Relaxed surfaces of CTa (P63/mmc)

Miller indices refer to the conventional cell with roughly a = 3.1 Å, c = 15.8 Å. A slab's termination, or an adsorbate's site, needn't be the most stable one. Unless it was free, the lattice is the bulk crystal's, which may come from another functional.

A (10-10) slab (24 C and 24 Ta atoms), relaxed in RPBE:
48
Lattice="3.1577 0 0 0 15.7624 0 0 0 28.5733" pbc="T T F"
Ta 0 3.941 7.768
C 1.579 2.531 8.351
C 1.579 5.35 8.351
Ta 0 1.372 9.425
Ta 0 6.509 9.425
Ta 1.579 3.941 10.248
C 1.579 7.888 10.161
C 1.579 15.756 10.161
C 0 2.578 11.122
C 0 5.303 11.122
Ta 0 9.081 11.204
Ta 0 14.563 11.204
C 1.579 10.446 11.917
C 1.579 13.197 11.917
Ta 1.579 1.35 12.098
Ta 1.579 6.531 12.098
Ta 0 11.822 12.768
C 0 7.884 12.904
C 0 15.76 12.904
Ta 0 3.941 12.978
C 1.579 2.617 13.908
C 1.579 5.264 13.908
Ta 1.579 9.18 13.855
Ta 1.579 14.464 13.855
Ta 0 1.298 14.718
Ta 0 6.583 14.718
C 0 10.498 14.666
C 0 13.146 14.666
Ta 1.579 11.822 15.596
C 1.579 0.003 15.669
C 1.579 7.879 15.669
Ta 1.579 3.941 15.806
Ta 0 9.231 16.476
Ta 0 14.412 16.476
C 0 2.565 16.657
C 0 5.316 16.657
Ta 1.579 1.2 17.369
Ta 1.579 6.682 17.369
C 1.579 10.459 17.451
C 1.579 13.184 17.451
Ta 0 11.822 18.325
C 0 0.007 18.413
C 0 7.874 18.413
Ta 1.579 9.253 19.149
Ta 1.579 14.39 19.149
C 0 10.412 20.222
C 0 13.232 20.222
Ta 1.579 11.822 20.805

A (10-10) slab with O added as an adsorbate (48 C, 1 O and 48 Ta atoms), relaxed in RPBE with the first 48 atoms held:
97
Lattice="6.3154 0 0 0 15.7624 0 0 0 28.5733" pbc="T T F"
Ta 0 3.941 6.518
Ta 3.158 3.941 6.518
C 1.579 2.531 7.101
C 4.737 2.531 7.101
C 1.579 5.35 7.101
C 4.737 5.35 7.101
Ta 0 1.372 8.175
Ta 3.158 1.372 8.175
Ta 0 6.509 8.175
Ta 3.158 6.509 8.175
C 1.579 7.888 8.911
C 4.737 7.888 8.911
C 1.579 15.756 8.911
C 4.737 15.756 8.911
Ta 1.579 3.941 8.998
Ta 4.737 3.941 8.998
C 0 2.578 9.872
C 3.158 2.578 9.872
C 0 5.303 9.872
C 3.158 5.303 9.872
Ta 0 9.081 9.954
Ta 3.158 9.081 9.954
Ta 0 14.563 9.954
Ta 3.158 14.563 9.954
C 1.579 10.446 10.667
C 4.737 10.446 10.667
C 1.579 13.197 10.667
C 4.737 13.197 10.667
Ta 1.579 1.35 10.848
Ta 4.737 1.35 10.848
Ta 1.579 6.531 10.848
Ta 4.737 6.531 10.848
Ta 0 11.822 11.518
Ta 3.158 11.822 11.518
Ta 0 3.941 11.728
Ta 3.158 3.941 11.728
C 0 7.884 11.654
C 3.158 7.884 11.654
C 0 15.76 11.654
C 3.158 15.76 11.654
Ta 1.579 9.18 12.605
Ta 4.737 9.18 12.605
Ta 1.579 14.464 12.605
Ta 4.737 14.464 12.605
C 1.579 2.617 12.658
C 4.737 2.617 12.658
C 1.579 5.264 12.658
C 4.737 5.264 12.658
C 0 10.497 13.415
C 3.158 10.499 13.415
C 0 13.147 13.415
C 3.158 13.145 13.415
Ta 0 1.3 13.468
Ta 3.158 1.297 13.471
Ta 0 6.581 13.468
Ta 3.158 6.584 13.471
Ta 1.575 11.822 14.346
Ta 4.741 11.822 14.346
C 1.578 -0.001 14.425
C 4.738 -0.001 14.425
C 1.578 7.882 14.425
C 4.738 7.882 14.425
Ta 1.583 3.941 14.561
Ta 4.733 3.941 14.561
Ta 0 9.238 15.228
Ta 3.158 9.246 15.218
Ta 0 14.406 15.228
Ta 3.158 14.398 15.218
C 0 2.56 15.415
C 3.158 2.559 15.415
C 0 5.321 15.415
C 3.158 5.322 15.415
Ta 1.577 1.193 16.127
Ta 4.739 1.193 16.127
Ta 1.577 6.688 16.127
Ta 4.739 6.688 16.127
C 1.587 10.464 16.19
C 4.729 10.464 16.19
C 1.586 13.179 16.19
C 4.729 13.18 16.19
Ta 0 11.822 17.026
Ta 3.158 11.822 17.075
C 0 7.895 17.161
C 3.158 7.892 17.167
C 0 15.748 17.161
C 3.158 15.752 17.167
Ta 1.602 9.299 17.912
Ta 4.714 9.299 17.912
Ta 1.602 14.345 17.912
Ta 4.714 14.345 17.912
C 0 10.443 18.842
C 0 13.2 18.841
C 3.158 10.449 19.013
C 3.158 13.195 19.013
Ta 1.453 11.822 19.708
Ta 4.862 11.822 19.708
O 0 11.822 21.109

A (10-10) slab with O added as an adsorbate (48 C, 1 O and 48 Ta atoms), relaxed in RPBE with the first 48 atoms held:
97
Lattice="6.3154 0 0 0 15.7624 0 0 0 28.5733" pbc="T T F"
Ta 0 3.941 6.518
Ta 3.158 3.941 6.518
C 1.579 2.531 7.101
C 4.737 2.531 7.101
C 1.579 5.35 7.101
C 4.737 5.35 7.101
Ta 0 1.372 8.175
Ta 3.158 1.372 8.175
Ta 0 6.509 8.175
Ta 3.158 6.509 8.175
C 1.579 7.888 8.911
C 4.737 7.888 8.911
C 1.579 15.756 8.911
C 4.737 15.756 8.911
Ta 1.579 3.941 8.998
Ta 4.737 3.941 8.998
C 0 2.578 9.872
C 3.158 2.578 9.872
C 0 5.303 9.872
C 3.158 5.303 9.872
Ta 0 9.081 9.954
Ta 3.158 9.081 9.954
Ta 0 14.563 9.954
Ta 3.158 14.563 9.954
C 1.579 10.446 10.667
C 4.737 10.446 10.667
C 1.579 13.197 10.667
C 4.737 13.197 10.667
Ta 1.579 1.35 10.848
Ta 4.737 1.35 10.848
Ta 1.579 6.531 10.848
Ta 4.737 6.531 10.848
Ta 0 11.822 11.518
Ta 3.158 11.822 11.518
Ta 0 3.941 11.728
Ta 3.158 3.941 11.728
C 0 7.884 11.654
C 3.158 7.884 11.654
C 0 15.76 11.654
C 3.158 15.76 11.654
Ta 1.579 9.18 12.605
Ta 4.737 9.18 12.605
Ta 1.579 14.464 12.605
Ta 4.737 14.464 12.605
C 1.579 2.617 12.658
C 4.737 2.617 12.658
C 1.579 5.264 12.658
C 4.737 5.264 12.658
C 0.001 10.498 13.418
C 3.157 10.498 13.418
C 0.001 13.146 13.418
C 3.157 13.146 13.418
Ta 0.003 1.3 13.468
Ta 3.155 1.3 13.468
Ta 0.003 6.582 13.468
Ta 3.155 6.582 13.468
Ta 1.579 11.822 14.345
C 1.579 0.003 14.424
C 4.737 -0.001 14.422
C 1.579 7.878 14.424
C 4.737 7.882 14.422
Ta 4.737 11.822 14.361
Ta 1.579 3.941 14.56
Ta 4.737 3.941 14.556
Ta 0.006 9.237 15.227
Ta 3.151 9.237 15.227
Ta 0.006 14.406 15.227
Ta 3.151 14.406 15.227
C 0 2.562 15.41
C 3.158 2.562 15.41
C 0 5.319 15.41
C 3.158 5.319 15.41
Ta 1.579 1.192 16.13
Ta 4.737 1.198 16.119
Ta 1.579 6.689 16.13
Ta 4.737 6.683 16.119
C 1.579 10.464 16.201
C 4.737 10.451 16.188
C 1.579 13.179 16.201
C 4.737 13.192 16.188
Ta 3.182 11.822 17.049
Ta 6.291 11.822 17.049
C 3.159 -0.001 17.16
C 6.315 -0.001 17.16
C 3.158 7.881 17.16
C 6.315 7.881 17.16
Ta 1.579 9.294 17.924
Ta 4.737 9.264 17.902
Ta 1.579 14.35 17.924
Ta 4.737 14.379 17.903
C 3.164 10.426 18.944
C 6.31 10.426 18.944
C 3.164 13.217 18.943
C 6.309 13.217 18.943
Ta 4.737 11.821 19.528
Ta 1.579 11.824 19.787
O 1.579 11.832 21.56
